Relaxed structures from a DFT study of the aqueous equilibrium [AuI(H2O)] + I⁻ ⇌ [AuI2]⁻ + H2O

They can include metastable forms and fragments. Learned potentials proposed many of the starting structures.

A dissolved species (1 Au and 2 I atoms, charge -1, singlet), relaxed in B3LYP-D4 in a continuum of water:
3
pbc="F F F"
Au -0.001 0 -0.002
I -1.901 -1.106 1.437
I 1.902 1.106 -1.435

A dissolved species with 12 outer waters (1 Au, 24 H, 2 I and 12 O atoms, charge -1, singlet), relaxed in B3LYP-D4 in a continuum of water:
39
pbc="F F F"
Au 1.511 0.567 1.367
I 1.192 -1.768 2.531
I 1.817 2.898 0.192
O -1.496 2.779 2.199
H -1.605 1.861 2.562
H -0.599 2.796 1.824
O -3.067 2.253 -0.089
H -2.373 1.933 -0.708
H -2.557 2.539 0.701
O 2.597 -2.351 -0.98
H 2.344 -2.19 -0.055
H 2.76 -1.447 -1.363
O -3.501 -0.344 0.86
H -2.822 -0.822 0.34
H -3.465 0.575 0.502
O 2.902 0.054 -2.219
H 2.759 0.784 -1.593
H 2.067 0.015 -2.752
O 4.845 -3.975 -1.057
H 4.069 -3.368 -1.027
H 5.615 -3.389 -1.021
O 0.525 -0.242 -3.572
H -0.054 0.293 -2.984
H 0.364 -1.164 -3.278
O 0.227 -2.733 -2.297
H 0.077 -3.636 -2.615
H 1.106 -2.739 -1.838
O -0.973 1.085 -1.578
H -0.233 1.558 -1.157
H -1.031 0.228 -1.086
O -2.019 0.256 3.103
H -2.568 -0.038 2.331
H -1.227 -0.306 3.071
O -1.688 4.653 4.233
H -1.275 4.253 5.012
H -1.602 3.968 3.528
O -1.208 -1.394 -0.39
H -0.792 -1.965 -1.081
H -0.623 -1.476 0.383
